Relaxed structures: Cu3Al with Pb on 1 of 6 Al sites

The cell and atoms relaxed within their starting symmetry. The learned potential PET-MAD chose the sites of any additives.

The crystal (Al5Cu18Pb), relaxed in r2SCAN:
24
Lattice="6.2077 0.0115 -0.0232 2.8776 6.0699 0.0188 0.4484 1.2964 8.0056" pbc="T T T"
Cu 5.629 1.322 0.272
Cu 6.548 5.866 0.524
Al 3.997 5.535 0.922
Cu 2.034 3.921 1.207
Cu 5.626 3.63 1.655
Al 3.648 1.989 1.801
Cu 1.105 1.722 2.221
Cu 8.203 6.153 2.457
Cu 5.653 5.883 2.902
Cu 3.649 4.223 3.116
Al 7.323 3.963 3.551
Cu 5.315 2.317 3.768
Cu 2.78 2.031 4.208
Al 3.659 6.452 4.428
Cu 7.322 6.248 4.806
Cu 5.274 4.535 5.021
Cu 2.847 4.244 5.51
Cu 6.982 2.57 5.686
Al 4.447 2.357 6.214
Cu 5.273 6.836 6.408
Cu 9.054 6.576 6.881
Pb 6.986 4.859 7.116
Cu 4.321 4.587 7.578
Cu 2.486 2.855 7.8
